Relaxed structures from a DFT study of a Si vacancy near the interface of SiO2 on the polar faces of 4H-SiC

They can include metastable forms and reference structures, such as a clean host or a free molecule. Learned potentials proposed many of the starting structures, and made any amorphous part.

A periodic cell (C91H8O63Si119, net moment 2 μB), relaxed in r2SCAN:
281
Lattice="11.0972 0 0 -0.4268 11.089 0 -0.8096 0.6209 25.9901" pbc="T T T"
C 4.054 4.626 0.501
C 4.927 1.624 0.644
C 3.167 7.615 0.625
C 7.956 1.031 0.731
C 0.967 5.292 0.717
C 6.152 6.853 0.694
C 8.271 9.019 0.693
C 10.846 0.104 0.754
C 1.882 2.371 0.751
C 10.009 3.042 0.775
C 7.026 3.879 0.77
C 9.178 6.058 0.801
C 0.18 8.281 0.795
C 5.3 9.805 0.78
C 2.314 10.549 0.754
Si 3.621 2.888 1.229
Si 2.748 5.843 1.166
Si 6.591 2.164 1.344
Si 5.731 5.12 1.287
Si 7.849 7.312 1.34
Si 4.873 8.074 1.331
Si 1.892 8.807 1.34
Si 7.029 10.31 1.266
Si 1.455 0.651 1.373
Si 0.601 3.569 1.372
Si 8.732 4.308 1.376
Si -0.23 6.576 1.422
Si 9.979 9.492 1.367
Si 4.03 11.031 1.36
Si 9.629 1.357 1.487
C 2.742 5.832 3.123
C 6.59 2.139 3.233
C 3.615 2.887 3.158
C 8.729 4.347 3.249
C 5.72 5.1 3.188
C 7.871 7.308 3.221
C 4.875 8.059 3.218
C 1.901 8.793 3.231
C 9.997 9.514 3.248
C 7.031 10.298 3.19
C 4.032 11.022 3.241
C 1.465 0.658 3.254
C 9.597 1.38 3.324
C 0.614 3.598 3.251
C -0.228 6.562 3.275
Si 5.304 3.375 3.838
Si 2.335 4.114 3.816
Si 7.43 5.584 3.839
Si 4.439 6.328 3.823
Si 6.591 8.555 3.836
Si 6.169 0.416 3.861
Si 3.181 1.166 3.853
Si 0.206 1.886 3.913
Si 8.295 2.627 3.885
Si 10.44 4.833 3.875
Si 1.486 7.059 3.85
Si 9.577 7.797 3.872
Si 3.604 9.292 3.868
Si 0.616 10.016 3.875
Si 8.723 10.743 3.892
C 5.308 3.368 5.74
C 2.336 4.113 5.73
C 7.429 5.585 5.727
C 4.438 6.328 5.731
C 9.58 7.805 5.748
C 6.595 8.543 5.744
C 6.172 0.401 5.756
C 3.183 1.159 5.758
C 0.198 1.888 5.789
C 8.294 2.632 5.771
C 10.437 4.838 5.75
C 1.472 7.059 5.753
C 3.606 9.283 5.768
C 0.621 10.02 5.771
C 8.723 10.75 5.774
Si 1.479 0.66 6.401
Si 9.574 1.395 6.383
Si 6.586 2.128 6.375
Si 3.607 2.881 6.384
Si 0.632 3.621 6.375
Si 8.724 4.375 6.359
Si 5.719 5.099 6.356
Si 2.74 5.832 6.387
Si -0.254 6.564 6.365
Si 7.882 7.298 6.356
Si 4.891 8.045 6.379
Si 1.898 8.78 6.392
Si 10.009 9.526 6.39
Si 7.02 10.257 6.396
Si 4.037 11.01 6.392
C 5.704 5.102 8.242
C 1.477 0.665 8.291
C 9.565 1.422 8.254
C 6.602 2.13 8.256
C 3.607 2.878 8.284
C 0.634 3.625 8.255
C 8.765 4.547 8.261
C 2.696 5.838 8.29
C -0.438 6.521 8.265
C 8.021 7.172 8.256
C 4.929 8.027 8.278
C 1.884 8.756 8.284
C 10.012 9.543 8.275
C 7.034 10.228 8.288
C 4.038 11.001 8.289
C 9.149 6.083 8.406
Si 6.999 3.891 8.838
Si 7.881 0.898 8.914
Si 4.884 1.648 8.939
Si 1.901 2.401 8.926
Si 10.028 3.159 8.851
Si 4 4.607 8.921
Si 0.95 5.351 8.924
Si 6.243 6.781 8.902
Si 3.195 7.544 8.922
Si 0.139 8.266 8.908
Si 8.338 8.979 8.909
Si 5.322 9.758 8.925
Si 2.32 10.504 8.918
Si -0.67 11.279 8.908
C 10.037 3.08 10.707
C 6.938 3.811 10.685
C 7.873 0.905 10.822
C 1.893 2.428 10.833
C 4.007 4.623 10.828
C 0.931 5.379 10.838
C 6.278 6.798 10.802
C 3.214 7.559 10.828
C 0.192 8.315 10.798
C 8.324 9.038 10.802
C 5.318 9.768 10.829
C 2.323 10.523 10.805
C -0.667 11.285 10.8
C 4.863 1.638 10.867
Si 8.694 4.345 11.037
Si 1.471 0.685 11.412
Si 9.578 1.421 11.447
Si 6.588 2.141 11.444
Si 5.769 5.085 11.396
Si 1.905 8.797 11.422
Si 10.024 9.565 11.411
Si 7.028 10.261 11.443
Si 3.59 2.905 11.502
Si 0.568 3.633 11.464
Si 2.713 5.857 11.463
Si -0.396 6.652 11.475
Si 8.055 7.28 11.452
Si 4.951 8.039 11.472
Si 4.019 10.986 11.48
C 8.745 4.405 12.78
C 1.476 0.686 13.271
C 5.812 5.082 13.275
C 7.914 7.282 13.346
C 1.881 8.802 13.298
C 10.017 9.571 13.287
C 7.024 10.281 13.335
C 9.579 1.467 13.421
C 6.619 2.182 13.374
C 0.553 3.635 13.416
C 2.771 5.865 13.367
C -0.287 6.556 13.373
C 4.928 8.052 13.415
C 4.021 10.983 13.404
C 3.578 2.926 13.467
Si 8.355 2.901 13.84
Si 7.631 5.45 13.803
Si 10.189 4.808 13.855
Si 4.55 6.298 13.928
Si 1.428 7.086 13.923
Si 9.6 7.837 13.917
Si 0.622 10.055 13.896
Si 8.726 10.795 13.941
Si 6.172 0.433 13.967
Si 3.163 1.153 13.968
Si 0.22 1.882 13.996
Si 5.346 3.414 13.965
Si 2.237 4.201 14.05
Si 6.664 8.535 13.988
Si 3.561 9.218 14.036
C 8.706 4.389 15.119
H 1.292 7.179 15.371
O 9.544 7.998 15.543
O 0.679 10.22 15.543
O 6.055 0.444 15.584
O 2.957 1.039 15.601
O 5.513 3.62 15.599
O 4.779 6.157 15.559
O 6.984 8.597 15.625
O 8.724 10.561 15.58
O 0.424 1.665 15.658
O 1.982 4.488 15.668
O 3.333 8.942 15.656
Si 1.531 0.556 16.23
H 8.678 4.398 16.205
Si 8.475 9.057 16.169
Si 5.179 4.907 16.526
Si 6.214 0.758 17.147
H 10.388 1.753 17.093
Si 2.394 5.133 17.108
O 2.446 6.749 17.116
Si 3.079 8.248 17.118
O 7.439 1.796 17.317
O 3.873 4.557 17.413
O 4.876 1.464 17.747
O 6.269 5.284 17.654
O 8.734 9.013 17.739
O 1.646 0.425 17.832
O 4.542 8.182 17.79
O 6.07 10.416 17.871
O 10.006 1.539 17.956
O 2.09 9.114 18.067
O 1.493 4.582 18.334
Si 8.597 2.167 18.383
O 8.718 3.791 18.505
Si 5.572 9.075 18.641
O 8.945 6.505 18.694
Si 1.473 10.332 18.942
Si 8.383 8.008 18.954
Si 4.552 2.222 19.149
O 6.77 8.075 19.059
O 2.989 2.605 19.288
Si 5.88 5.045 19.252
O 5.487 3.489 19.417
Si 8.701 5.094 19.472
O 0.058 10.018 19.648
Si 1.876 3.705 19.659
H 4.828 5.94 19.723
O 8.149 1.47 19.776
O 4.839 9.559 19.983
O 7.227 5.243 20.129
O 0.521 2.999 20.201
O 2.496 10.678 20.173
O 4.966 1.168 20.294
O 9.04 8.594 20.295
O 9.801 4.881 20.63
Si 4.049 10.772 20.674
Si 10.088 9.704 20.822
O 2.427 4.658 20.88
Si 8.661 1.18 21.276
Si -0.525 3.614 21.291
O 9.252 11.003 21.306
O 9.509 2.492 21.727
O 1.051 6.712 21.75
O -0.232 9.04 22.081
O 7.344 0.936 22.209
Si 1.645 5.259 22.174
O 4.511 10.673 22.225
O 0.399 4.234 22.494
Si 0.189 7.646 22.756
Si 5.618 11.524 23.067
O 9.962 6.797 23.195
O 2.525 5.518 23.508
O 5.219 1.571 23.835
O 8.83 4.455 24.092
O 1.133 7.916 24.051
O 4.091 3.694 24.22
O 9.763 2.025 24.309
O 5.076 5.98 24.309
O 3.93 8.171 24.264
O 6.671 8.24 24.274
O 2.387 10.109 24.333
O 8.705 10.369 24.326
O 6.156 10.647 24.3
O -0.003 11.229 24.329
O 2.617 1.574 24.364
Si 9.589 5.873 24.462
Si 3.671 5.172 24.605
Si 4.068 2.199 24.75
Si 5.316 7.505 24.816
Si 2.437 8.553 24.766
Si 7.311 9.665 24.829
Si 1.496 11.31 24.902
Si 9.629 11.619 24.88
Si 8.796 3.115 25.038
O 7.444 2.131 25.321
O -0.095 5.657 25.276
O 8.547 6.76 25.343
H 0.993 3.002 25.645
H 6.244 4.485 25.665
H -0.645 8.858 25.689
H 4.457 10.436 25.677

A periodic cell (C91H8O63Si119, charge -1, net moment 3 μB), relaxed in r2SCAN:
281
Lattice="11.0972 0 0 -0.4268 11.089 0 -0.8096 0.6209 25.9901" pbc="T T T"
C 4.053 4.621 0.518
C 3.164 7.608 0.639
C 7.953 1.023 0.742
C 4.923 1.617 0.65
C 0.964 5.285 0.739
C 6.151 6.845 0.711
C 8.268 9.009 0.705
C 10.843 0.094 0.764
C 1.876 2.368 0.766
C 10.005 3.036 0.788
C 7.025 3.873 0.784
C 9.175 6.048 0.821
C 0.176 8.268 0.809
C 5.297 9.797 0.788
C 2.308 10.541 0.764
Si 3.616 2.882 1.245
Si 2.744 5.838 1.19
Si 5.734 5.112 1.314
Si 4.873 8.068 1.349
Si 7.026 10.301 1.283
Si 1.45 0.646 1.386
Si 6.588 2.158 1.356
Si 0.594 3.564 1.4
Si 8.728 4.3 1.404
Si 7.848 7.302 1.366
Si 1.886 8.798 1.357
Si 9.977 9.481 1.383
Si 4.025 11.024 1.369
Si 9.625 1.349 1.501
Si -0.235 6.565 1.45
C 2.737 5.829 3.142
C 6.584 2.131 3.236
C 3.61 2.883 3.167
C 5.724 5.095 3.21
C 7.872 7.296 3.243
C 4.876 8.052 3.232
C 1.896 8.782 3.245
C 7.027 10.286 3.2
C 4.025 11.015 3.243
C 1.46 0.653 3.262
C 9.595 1.37 3.33
C 0.603 3.596 3.275
C 8.725 4.336 3.271
C -0.237 6.551 3.299
C 9.994 9.504 3.26
Si 2.327 4.11 3.835
Si 4.44 6.321 3.842
Si 6.163 0.407 3.866
Si 3.177 1.162 3.862
Si 0.2 1.881 3.929
Si 8.289 2.615 3.904
Si 5.303 3.369 3.853
Si 10.42 4.827 3.93
Si 7.441 5.571 3.892
Si 1.472 7.051 3.88
Si 9.574 7.787 3.898
Si 6.596 8.54 3.863
Si 3.601 9.285 3.877
Si 0.613 10.011 3.887
Si 8.72 10.733 3.902
C 5.308 3.364 5.747
C 2.33 4.112 5.739
C 4.438 6.325 5.739
C 6.159 0.384 5.75
C 3.179 1.159 5.76
C 0.19 1.887 5.798
C 8.28 2.584 5.768
C 10.41 4.835 5.804
C 7.45 5.569 5.781
C 1.454 7.054 5.787
C 9.581 7.8 5.772
C 6.606 8.525 5.774
C 3.603 9.278 5.768
C 0.619 10.02 5.776
C 8.72 10.732 5.774
Si 1.475 0.664 6.405
Si 9.566 1.375 6.386
Si 6.578 2.109 6.377
Si 3.607 2.884 6.389
Si 0.618 3.627 6.396
Si 5.732 5.099 6.375
Si 2.74 5.831 6.396
Si -0.279 6.555 6.424
Si 7.902 7.278 6.414
Si 4.889 8.042 6.385
Si 1.898 8.782 6.399
Si 10.008 9.523 6.401
Si 7.014 10.254 6.4
Si 4.029 11.006 6.393
Si 8.698 4.273 6.548
C 9.563 1.366 8.246
C 6.568 2.09 8.247
C 5.712 5.114 8.248
C 1.48 0.678 8.291
C 3.608 2.887 8.283
C 0.631 3.634 8.264
C 2.706 5.849 8.289
C -0.398 6.606 8.333
C 8.031 7.267 8.323
C 4.923 8.042 8.275
C 1.911 8.793 8.284
C 10.023 9.555 8.279
C 7.014 10.264 8.285
C 4.029 11.009 8.286
Si 9.965 3.127 8.784
Si 7.044 3.841 8.762
Si 7.87 0.911 8.904
Si 4.879 1.65 8.931
Si 1.897 2.415 8.924
Si 4.018 4.615 8.917
Si 0.972 5.355 8.926
Si 6.229 6.8 8.902
Si 3.196 7.558 8.918
Si 0.189 8.321 8.908
Si 8.321 9.058 8.908
Si 5.313 9.776 8.919
Si 2.329 10.526 8.915
Si -0.664 11.282 8.903
C 9.27 6.56 8.97
C 9.177 6.19 10.454
C 6.964 3.858 10.648
C 10.066 3.093 10.68
C 7.879 0.936 10.812
C 1.912 2.42 10.827
C 4.029 4.621 10.821
C 1.043 5.351 10.825
C 6.17 6.837 10.789
C 3.193 7.577 10.824
C 0.2 8.322 10.791
C 8.302 9.073 10.794
C 5.312 9.793 10.824
C 2.329 10.537 10.805
C -0.662 11.287 10.792
C 4.877 1.658 10.857
Si 8.737 4.382 10.938
Si 7.892 7.32 11.348
Si 1.473 0.691 11.407
Si 9.595 1.448 11.424
Si 6.604 2.188 11.416
Si 0.596 3.623 11.441
Si 5.77 5.093 11.369
Si 2.758 5.851 11.449
Si -0.264 6.584 11.357
Si 1.901 8.815 11.418
Si 10.018 9.565 11.395
Si 7.023 10.301 11.431
Si 3.603 2.912 11.49
Si 4.905 8.068 11.456
Si 4.025 11.011 11.472
C 8.754 4.421 12.704
C 1.478 0.698 13.269
C 5.816 5.101 13.256
C -0.29 6.563 13.264
C 7.91 7.298 13.252
C 1.882 8.816 13.296
C 10.019 9.587 13.266
C 7.023 10.303 13.322
C 9.583 1.483 13.41
C 6.627 2.205 13.354
C 0.565 3.648 13.403
C 2.782 5.876 13.359
C 4.922 8.072 13.403
C 4.024 11.001 13.4
C 3.587 2.938 13.46
Si 7.642 5.467 13.735
Si 8.364 2.932 13.785
Si 10.192 4.823 13.788
Si 9.598 7.84 13.828
Si 6.178 0.458 13.948
Si 5.357 3.433 13.946
Si 4.557 6.315 13.913
Si 1.416 7.089 13.88
Si 6.667 8.547 13.943
Si 0.62 10.066 13.886
Si 8.728 10.81 13.921
Si 3.166 1.168 13.96
Si 0.221 1.899 13.983
Si 2.247 4.211 14.036
Si 3.562 9.236 14.028
C 8.716 4.428 15.057
H 1.232 7.149 15.328
O 4.789 6.177 15.55
O 9.543 7.963 15.465
O 0.674 10.228 15.538
O 6.064 0.468 15.57
O 2.957 1.05 15.597
O 5.521 3.637 15.586
O 6.996 8.576 15.582
O 8.735 10.543 15.559
O 0.421 1.675 15.654
O 2.003 4.485 15.662
O 3.333 8.962 15.652
H 8.689 4.442 16.143
Si 8.493 9.027 16.113
Si 1.529 0.566 16.217
Si 5.193 4.926 16.507
Si 6.219 0.765 17.131
H 10.383 1.726 17.081
Si 2.409 5.143 17.092
O 2.445 6.761 17.09
Si 3.079 8.258 17.103
O 7.439 1.805 17.322
O 3.892 4.583 17.41
O 6.285 5.294 17.64
O 4.879 1.462 17.743
O 8.763 8.972 17.685
O 1.649 0.43 17.823
O 4.539 8.19 17.788
O 6.08 10.419 17.847
O 10.007 1.524 17.951
O 2.089 9.114 18.062
O 1.514 4.599 18.33
Si 8.604 2.162 18.382
O 8.737 3.785 18.508
Si 5.584 9.081 18.621
O 8.961 6.494 18.688
Si 8.399 8.002 18.919
Si 1.483 10.34 18.932
O 6.786 8.079 19.026
Si 4.561 2.228 19.139
Si 5.89 5.052 19.233
O 2.999 2.616 19.284
O 5.498 3.495 19.4
Si 8.71 5.089 19.471
Si 1.888 3.72 19.653
H 4.84 5.946 19.709
O 0.075 10.031 19.658
O 8.156 1.47 19.779
O 4.871 9.573 19.973
O 7.233 5.245 20.119
O 0.53 3.012 20.19
O 2.518 10.683 20.155
O 4.978 1.18 20.29
O 9.051 8.602 20.257
O 9.802 4.879 20.639
Si 4.069 10.779 20.664
Si 10.093 9.7 20.815
O 2.435 4.664 20.884
Si 8.666 1.176 21.28
Si -0.515 3.612 21.29
O 9.25 10.993 21.306
O 9.527 2.483 21.725
O 1.047 6.705 21.761
O -0.244 9.023 22.076
O 7.349 0.941 22.215
Si 1.652 5.256 22.184
O 4.522 10.677 22.217
O 0.41 4.224 22.494
Si 0.184 7.637 22.768
Si 5.622 11.525 23.074
O 9.96 6.788 23.211
O 2.529 5.515 23.518
O 5.214 1.568 23.838
O 8.836 4.446 24.102
O 1.132 7.915 24.056
O 4.082 3.688 24.228
O 9.759 2.017 24.319
O 5.074 5.974 24.322
O 3.927 8.162 24.279
O 6.664 8.234 24.286
O 2.384 10.101 24.343
O 8.701 10.361 24.335
O 6.158 10.641 24.3
O -0.007 11.221 24.335
O 2.614 1.563 24.37
Si 9.586 5.866 24.483
Si 3.669 5.166 24.625
Si 4.063 2.192 24.762
Si 5.313 7.496 24.837
Si 2.435 8.547 24.784
Si 7.308 9.657 24.845
Si 1.491 11.302 24.915
Si 9.626 11.611 24.894
Si 8.795 3.108 25.055
O 7.442 2.124 25.329
O -0.097 5.66 25.294
O 8.537 6.746 25.359
H 0.981 3.005 25.662
H 6.247 4.486 25.68
H -0.65 8.84 25.704
H 4.456 10.425 25.685

A periodic cell (C91H8O63Si119, charge -4), relaxed in r2SCAN:
281
Lattice="11.0972 0 0 -0.4268 11.089 0 -0.8096 0.6209 25.9901" pbc="T T T"
C 4.058 4.629 0.501
C 4.929 1.628 0.637
C 3.164 7.619 0.621
C 7.957 1.036 0.726
C 0.968 5.295 0.728
C 6.154 6.856 0.695
C 8.271 9.021 0.695
C 2.313 10.555 0.748
C 10.847 0.103 0.755
C 1.881 2.376 0.754
C 10.012 3.048 0.775
C 7.031 3.885 0.771
C 9.178 6.06 0.812
C 0.176 8.28 0.794
C 5.299 9.809 0.771
Si 3.62 2.89 1.248
Si 2.749 5.845 1.188
Si 5.739 5.123 1.313
Si 4.872 8.079 1.344
Si 7.028 10.316 1.283
Si 1.455 0.655 1.39
Si 6.595 2.171 1.357
Si 0.602 3.574 1.399
Si 8.733 4.314 1.408
Si 7.851 7.313 1.37
Si 1.886 8.812 1.352
Si 9.98 9.49 1.391
Si 4.031 11.034 1.37
Si 9.627 1.359 1.5
Si -0.232 6.577 1.45
C 2.749 5.833 3.114
C 6.588 2.144 3.223
C 3.617 2.891 3.157
C 5.727 5.106 3.192
C 7.87 7.313 3.231
C 4.869 8.063 3.204
C 1.899 8.801 3.218
C 7.031 10.309 3.177
C 4.031 11.028 3.232
C 1.464 0.66 3.254
C 9.601 1.379 3.317
C 0.613 3.603 3.258
C 8.732 4.348 3.26
C -0.227 6.564 3.285
C 9.994 9.511 3.253
Si 2.334 4.12 3.837
Si 4.445 6.334 3.841
Si 6.169 0.422 3.874
Si 3.181 1.17 3.868
Si 0.204 1.889 3.934
Si 8.294 2.623 3.909
Si 5.309 3.381 3.857
Si 10.437 4.84 3.928
Si 7.441 5.588 3.892
Si 1.494 7.066 3.869
Si 9.576 7.792 3.924
Si 6.583 8.566 3.854
Si 3.6 9.296 3.88
Si 0.611 10.015 3.896
Si 8.722 10.742 3.913
C 6.163 0.411 5.748
C 5.31 3.375 5.739
C 2.34 4.119 5.729
C 4.453 6.335 5.725
C 1.495 7.066 5.724
C 6.581 8.563 5.712
C 3.178 1.166 5.755
C 0.196 1.888 5.791
C 8.292 2.617 5.752
C 10.438 4.84 5.777
C 7.444 5.587 5.754
C 9.581 7.795 5.775
C 3.598 9.298 5.755
C 0.614 10.02 5.772
C 8.72 10.742 5.775
Si 1.471 0.658 6.414
Si 9.566 1.387 6.405
Si 6.591 2.134 6.395
Si 3.611 2.892 6.395
Si 0.625 3.631 6.402
Si 5.743 5.112 6.383
Si 2.755 5.847 6.4
Si 4.89 8.062 6.388
Si 1.896 8.778 6.41
Si 9.999 9.504 6.423
Si 7.009 10.259 6.413
Si 4.034 11.016 6.4
Si 8.731 4.367 6.474
Si -0.236 6.563 6.469
Si 7.873 7.309 6.458
C 8.696 4.186 8.24
C 5.738 5.104 8.243
C -0.083 6.601 8.226
C 7.753 7.422 8.214
C 1.476 0.663 8.293
C 9.592 1.351 8.264
C 6.549 2.116 8.264
C 3.609 2.88 8.284
C 0.641 3.617 8.258
C 2.781 5.819 8.286
C 4.85 8.059 8.271
C 1.897 8.814 8.289
C 10.007 9.512 8.287
C 7.008 10.301 8.292
C 4.025 11.017 8.286
Si 10.002 3.118 8.833
Si 7.038 3.861 8.822
Si 7.868 0.923 8.901
Si 4.879 1.645 8.926
Si 1.896 2.405 8.914
Si 4.055 4.613 8.905
Si 1.012 5.373 8.891
Si 6.21 6.842 8.869
Si 3.167 7.563 8.903
Si 0.166 8.23 8.891
Si 8.28 8.983 8.888
Si 5.31 9.773 8.907
Si 2.327 10.512 8.909
Si -0.673 11.23 8.902
C 10.054 3.1 10.704
C 6.981 3.858 10.683
C 7.874 0.931 10.824
C 1.908 2.407 10.829
C 4.037 4.611 10.823
C 1.048 5.347 10.822
C 9.168 6.167 10.762
C 6.162 6.836 10.787
C 3.186 7.57 10.824
C 0.197 8.307 10.8
C 8.289 9.063 10.802
C 5.307 9.786 10.825
C 2.328 10.527 10.807
C -0.668 11.272 10.803
C 4.88 1.651 10.864
Si 8.754 4.45 11.016
Si 7.924 7.279 11.339
Si 1.466 0.675 11.398
Si 9.588 1.445 11.423
Si 6.614 2.188 11.425
Si 0.593 3.634 11.424
Si 5.782 5.102 11.364
Si 2.748 5.842 11.433
Si -0.313 6.563 11.352
Si 4.906 8.052 11.442
Si 1.883 8.796 11.407
Si 10.006 9.531 11.382
Si 7.027 10.281 11.424
Si 3.601 2.905 11.475
Si 4.022 11 11.461
C 8.733 4.319 12.782
C 1.473 0.676 13.275
C 5.812 5.082 13.271
C -0.268 6.536 13.338
C 7.88 7.284 13.316
C 1.878 8.798 13.301
C 10.01 9.555 13.277
C 7.015 10.283 13.337
C 9.581 1.451 13.43
C 6.615 2.176 13.382
C 0.564 3.626 13.412
C 2.784 5.859 13.362
C 4.912 8.059 13.416
C 4.017 10.984 13.403
C 3.581 2.921 13.461
Si 10.184 4.8 13.818
Si 7.647 5.441 13.762
Si 9.588 7.8 13.848
Si 6.17 0.433 13.942
Si 3.161 1.151 13.948
Si 8.357 2.884 13.857
Si 5.349 3.415 13.94
Si 4.551 6.298 13.905
Si 1.419 7.07 13.9
Si 0.609 10.037 13.878
Si 8.728 10.782 13.916
Si 0.215 1.882 13.975
Si 2.244 4.196 14.018
Si 6.659 8.524 13.967
Si 3.554 9.218 14.014
C 8.715 4.397 15.127
H 1.34 7.173 15.355
O 9.529 7.963 15.501
O 0.675 10.207 15.545
O 6.049 0.443 15.581
O 2.96 1.037 15.598
O 5.494 3.609 15.599
O 4.764 6.162 15.564
O 6.963 8.607 15.634
O 8.731 10.547 15.572
O 0.416 1.659 15.666
O 2.021 4.472 15.669
O 3.338 8.966 15.666
Si 8.477 9.031 16.114
Si 1.53 0.55 16.196
H 8.696 4.443 16.214
Si 5.183 4.908 16.498
H 10.379 1.709 17.035
Si 6.202 0.767 17.123
Si 2.417 5.131 17.085
O 2.455 6.747 17.148
Si 3.08 8.248 17.093
O 7.419 1.81 17.334
O 3.896 4.572 17.44
O 6.277 5.274 17.645
O 4.867 1.476 17.744
O 8.75 8.993 17.701
O 4.537 8.187 17.799
O 1.226 11.51 17.817
O 10.009 1.554 17.922
O 6.057 10.442 17.89
O 2.096 9.099 18.079
O 1.51 4.585 18.327
Si 8.603 2.164 18.365
O 8.721 3.783 18.538
Si 5.572 9.083 18.626
O 8.946 6.501 18.706
Si 8.389 8.015 18.918
Si 1.484 10.335 18.918
O 6.778 8.088 19.049
Si 4.551 2.227 19.14
Si 5.869 5.048 19.227
O 2.986 2.601 19.308
O 5.478 3.495 19.437
Si 8.687 5.096 19.481
Si 1.879 3.717 19.648
H 4.827 5.949 19.708
O 0.074 10.031 19.653
O 8.177 1.454 19.766
O 4.854 9.554 19.989
O 7.21 5.25 20.126
O 0.515 3.021 20.191
O 2.508 10.683 20.159
O 4.975 1.17 20.283
O 9.046 8.605 20.265
O 9.781 4.889 20.653
Si 4.06 10.773 20.664
Si -1.002 9.7 20.81
O 2.428 4.66 20.881
Si 8.668 1.174 21.271
Si -0.528 3.622 21.291
O 9.26 10.997 21.309
O 9.517 2.487 21.72
O 1.042 6.701 21.75
O -0.236 9.023 22.068
O 7.344 0.94 22.192
Si 1.651 5.255 22.183
O 4.516 10.682 22.217
O 0.405 4.226 22.492
Si 0.187 7.637 22.765
Si 5.62 11.534 23.069
O 9.958 6.795 23.2
O 2.531 5.516 23.508
O 5.215 1.585 23.818
O 1.145 7.916 24.036
O 8.847 4.45 24.081
O 4.085 3.697 24.207
O 2.626 1.568 24.347
O 9.762 2.025 24.309
O 5.07 5.99 24.297
O 3.929 8.178 24.261
O 6.661 8.253 24.267
O 2.372 10.108 24.321
O 8.702 10.376 24.32
O 6.165 10.654 24.287
O -0.004 11.239 24.32
Si 9.585 5.873 24.481
Si 3.674 5.173 24.626
Si 4.068 2.205 24.76
Si 5.314 7.51 24.833
Si 2.439 8.558 24.782
Si 7.312 9.669 24.847
Si 1.494 11.314 24.911
Si 9.631 11.621 24.897
Si 8.801 3.119 25.053
O 7.443 2.145 25.307
O -0.094 5.678 25.276
O 8.524 6.747 25.342
H 0.988 3.01 25.65
H 6.258 4.496 25.668
H -0.657 8.853 25.69
H 4.455 10.441 25.67
